Relaxed structures: R-3m RbDyS2(0001) on P42/nmc ZrO2(101)

6 cells of RbDyS2(0001) on 4 of ZrO2(101), with [1-100] along [1-1-1]; the film is strained by +4.3% and +2.7% in the plane and −2.5% along its normal. The learned potential PET-MAD placed the film on the substrate, for up to three pairs of terminations. DFT then relaxed up to 6 Å on each side of the interface, with the rest of the substrate held and the rest of the film rigid, and the same atoms of each slab alone.

The interface (18 Dy, 112 O, 18 Rb, 36 S and 56 Zr atoms), relaxed in r2SCAN+rVV10:
240
Lattice="3.5958 6.3232 0 -10.7875 6.3232 0 0 0 57.6" pbc="T T F"
O -9.009 5.756 6.807
O -5.413 5.756 6.807
O -1.818 5.756 6.807
O 1.778 5.756 6.807
O -3.594 2.259 7.022
O 0.002 2.259 7.022
O -7.19 8.582 7.022
O -3.594 8.582 7.022
Zr -1.803 1.315 7.636
Zr -8.994 7.638 7.636
Zr -5.399 7.638 7.636
Zr -1.803 7.638 7.636
Zr -7.173 4.576 7.753
Zr -3.577 4.576 7.753
Zr 0.019 4.576 7.753
Zr -7.173 10.899 7.753
O -5.387 3.701 8.325
O -1.791 3.701 8.325
O 1.805 3.701 8.325
O -5.387 10.024 8.325
O -0.009 0.112 8.584
O -7.2 6.436 8.584
O -3.604 6.436 8.584
O -0.009 6.436 8.584
O -1.803 1.536 9.721
O -8.995 7.86 9.721
O -5.399 7.86 9.721
O -1.803 7.86 9.721
O -7.187 4.298 9.989
O -3.591 4.298 9.989
O 0.005 4.298 9.989
O -7.187 10.621 9.989
Zr 0.002 0.289 10.636
Zr -5.392 3.415 10.581
Zr -1.796 3.415 10.581
Zr 1.799 3.415 10.581
Zr -7.19 6.612 10.636
Zr -3.594 6.612 10.636
Zr 0.002 6.612 10.636
Zr -5.392 9.738 10.581
O -8.988 5.743 11.208
O -5.393 5.743 11.208
O -1.797 5.743 11.208
O 1.799 5.743 11.208
O -3.597 2.171 11.487
O -0.001 2.171 11.487
O -7.193 8.495 11.487
O -3.597 8.495 11.487
O -5.394 3.611 12.671
O -1.798 3.611 12.671
O 1.798 3.611 12.671
O -5.394 9.934 12.671
O 0 0.022 12.966
O -7.192 6.346 12.966
O -3.596 6.346 12.966
O 0 6.346 12.966
Zr -3.596 2.328 13.557
Zr 0 2.328 13.557
Zr -8.99 5.489 13.557
Zr -5.394 5.489 13.557
Zr -1.798 5.489 13.557
Zr 1.798 5.489 13.557
Zr -7.192 8.651 13.557
Zr -3.596 8.651 13.557
O -1.798 1.471 14.15
O -8.99 7.795 14.15
O -5.394 7.795 14.15
O -1.798 7.795 14.15
O -3.596 4.206 14.444
O 0 4.206 14.444
O -7.192 10.53 14.444
O -3.596 10.53 14.444
O -8.99 5.655 15.628
O -5.394 5.655 15.628
O -1.798 5.655 15.628
O 1.798 5.655 15.628
O 0 2.067 15.923
O -7.192 8.39 15.923
O -3.596 8.39 15.923
O 0 8.39 15.923
Zr -1.798 1.211 16.515
Zr -7.192 4.372 16.515
Zr -3.596 4.372 16.515
Zr 0 4.372 16.515
Zr -8.99 7.534 16.515
Zr -5.394 7.534 16.515
Zr -1.798 7.534 16.515
Zr -7.192 10.696 16.515
O -5.394 3.516 17.107
O -1.798 3.516 17.107
O 1.798 3.516 17.107
O -5.394 9.839 17.107
O -7.192 6.251 17.402
O -3.596 6.251 17.402
O 0 6.251 17.402
O -7.192 12.575 17.402
O -1.798 1.377 18.586
O -8.99 7.7 18.586
O -5.394 7.7 18.586
O -1.798 7.7 18.586
O -3.596 4.112 18.881
O 0 4.112 18.881
O -7.192 10.435 18.881
O -3.596 10.435 18.881
Zr 0 0.094 19.473
Zr -5.394 3.256 19.473
Zr -1.798 3.256 19.473
Zr 1.798 3.256 19.473
Zr -7.192 6.417 19.473
Zr -3.596 6.417 19.473
Zr 0 6.417 19.473
Zr -5.394 9.579 19.473
O -8.99 5.561 20.065
O -5.394 5.561 20.065
O -1.798 5.561 20.065
O 1.798 5.561 20.065
O 0 1.973 20.36
O -7.192 8.296 20.36
O -3.596 8.296 20.36
O 0 8.296 20.36
O -1.808 3.396 21.543
O 1.796 3.415 21.548
O -5.433 3.41 21.561
O -5.397 9.746 21.561
O -7.189 6.162 21.822
O -3.59 6.154 21.819
O -0.003 6.17 21.841
O -7.178 12.532 21.843
Zr -8.989 5.328 22.447
Zr -5.387 5.304 22.376
Zr -1.795 5.273 22.394
Zr 1.808 5.306 22.407
Zr -7.143 8.536 22.429
Zr -3.574 2.139 22.459
Zr 0.025 2.145 22.451
Zr -3.591 8.51 22.454
O -5.376 7.574 23.034
O -1.782 1.289 23.059
O -8.915 7.64 23.071
O -1.809 7.603 23.056
O -3.602 4.021 23.311
O -0.034 4.017 23.31
O -7.212 10.423 23.288
O -3.675 10.401 23.346
O -5.385 5.427 24.443
O -1.82 5.444 24.448
O 1.71 5.465 24.444
O -9.107 5.549 24.52
O 0.053 1.815 24.732
O -0.005 8.185 24.737
O -7.082 8.344 24.71
O -3.606 8.259 24.734
Zr -1.722 1.013 25.331
Zr -5.333 7.257 25.269
Zr -1.779 7.322 25.253
Zr -8.809 7.481 25.277
Zr -3.612 4.22 25.39
Zr -7.215 4.266 25.413
Zr -0.034 4.273 25.386
Zr -7.2 10.653 25.393
O -5.413 3.328 26.025
O -1.801 3.279 25.97
O 1.8 3.296 26.004
O -7.181 6.236 26.142
O -5.382 9.781 26.119
O -3.637 6.144 26.204
O -0.14 6.093 26.287
O 3.249 6.071 26.359
Rb 1.588 5.213 29.017
Rb -2.06 7.173 29.057
Rb -5.642 9.384 29.12
S -0.871 0.916 31.098
S -4.473 3.004 31.071
S -8.057 5.141 31.098
S -0.85 5.147 31.06
S -4.451 7.257 31.063
S -8.058 9.38 31.06
Dy 0.313 3.01 32.446
Dy -3.283 5.101 32.445
Dy -6.881 7.226 32.454
Dy 0.337 7.267 32.502
Dy -3.249 9.375 32.503
Dy -6.854 11.492 32.51
S -2.071 3.046 33.896
S 1.513 5.126 33.906
S -5.659 5.152 33.895
S -2.085 7.228 33.899
S -9.257 7.266 33.902
S -5.677 9.342 33.9
Rb -0.889 0.924 36.191
Rb -4.485 3.032 36.191
Rb -8.081 5.14 36.191
Rb -0.89 5.14 36.191
Rb -4.485 7.248 36.191
Rb -8.081 9.355 36.191
S 0.312 3.034 38.487
S -3.284 5.142 38.487
S -6.88 7.25 38.487
S 0.312 7.25 38.487
S -3.284 9.357 38.487
S -6.88 11.465 38.487
Dy -2.088 3.032 39.901
Dy -5.684 5.14 39.901
Dy 1.508 5.14 39.901
Dy -9.28 7.248 39.901
Dy -2.088 7.248 39.901
Dy -5.684 9.355 39.901
S -0.891 0.925 41.317
S -4.487 3.033 41.317
S -8.082 5.141 41.317
S -0.891 5.141 41.317
S -4.487 7.248 41.317
S -8.082 9.356 41.317
Rb 0.309 3.032 43.612
Rb -3.287 5.14 43.612
Rb -6.883 7.248 43.612
Rb 0.309 7.248 43.612
Rb -3.287 9.355 43.612
Rb -6.883 11.463 43.612
S -2.105 3.015 45.894
S -5.701 5.123 45.894
S 1.513 5.161 45.89
S -9.296 7.231 45.894
S -2.083 7.268 45.89
S -5.679 9.376 45.89
Dy -0.908 5.122 47.29
Dy -4.504 7.229 47.29
Dy -8.1 9.337 47.29
Dy -0.885 0.95 47.35
Dy -4.481 3.058 47.35
Dy -8.077 5.165 47.35
S 0.303 3.048 48.715
S -3.293 5.156 48.715
S -6.888 7.263 48.715
S 0.285 7.228 48.753
S -3.311 9.336 48.753
S -6.907 11.444 48.753
Rb 1.46 5.113 50.751
Rb -2.135 7.22 50.751
Rb -5.731 9.328 50.751

The strained slab of R-3m RbDyS2(0001) alone (18 Dy, 18 Rb and 36 S atoms), relaxed in r2SCAN+rVV10:
72
Lattice="3.5958 6.3232 0 -10.7875 6.3232 0 0 0 35.84" pbc="T T F"
Rb 1.545 5.167 7.113
Rb -2.051 7.275 7.113
Rb -5.647 9.383 7.113
S -0.889 0.911 9.103
S -4.485 3.019 9.103
S -8.081 5.126 9.103
S -0.874 5.157 9.061
S -4.47 7.265 9.061
S -8.065 9.372 9.061
Dy 0.296 3.004 10.464
Dy -3.3 5.112 10.464
Dy -6.896 7.22 10.464
Dy 0.325 7.272 10.526
Dy -3.27 9.379 10.526
Dy -6.866 11.487 10.526
S -2.08 3.051 11.907
S 1.495 5.121 11.913
S -5.676 5.159 11.907
S -2.101 7.229 11.913
S -9.271 7.266 11.907
S -5.697 9.337 11.913
Rb -0.901 0.925 14.21
Rb -4.497 3.033 14.21
Rb -8.093 5.141 14.21
Rb -0.901 5.141 14.21
Rb -4.497 7.248 14.21
Rb -8.093 9.356 14.21
S 0.3 3.035 16.506
S -3.296 5.143 16.506
S -6.892 7.25 16.506
S 0.3 7.25 16.506
S -3.296 9.358 16.506
S -6.892 11.466 16.506
Dy -2.1 3.033 17.92
Dy -5.696 5.141 17.92
Dy 1.496 5.141 17.92
Dy -9.291 7.248 17.92
Dy -2.1 7.248 17.92
Dy -5.696 9.356 17.92
S -0.903 0.926 19.336
S -4.498 3.034 19.336
S -8.094 5.141 19.336
S -0.903 5.141 19.336
S -4.498 7.249 19.336
S -8.094 9.357 19.336
Rb 0.297 3.033 21.631
Rb -3.299 5.141 21.631
Rb -6.895 7.248 21.631
Rb 0.297 7.248 21.631
Rb -3.299 9.356 21.631
Rb -6.895 11.464 21.631
S -2.117 3.016 23.913
S -5.713 5.124 23.913
S 1.501 5.161 23.909
S -9.308 7.231 23.913
S -2.095 7.269 23.909
S -5.691 9.377 23.909
Dy -0.92 5.122 25.309
Dy -4.516 7.23 25.309
Dy -8.111 9.338 25.309
Dy -0.897 0.951 25.369
Dy -4.493 3.058 25.369
Dy -8.089 5.166 25.369
S 0.291 3.049 26.734
S -3.305 5.156 26.734
S -6.9 7.264 26.734
S 0.273 7.229 26.772
S -3.323 9.336 26.772
S -6.919 11.444 26.772
Rb 1.449 5.113 28.77
Rb -2.147 7.221 28.77
Rb -5.743 9.329 28.77
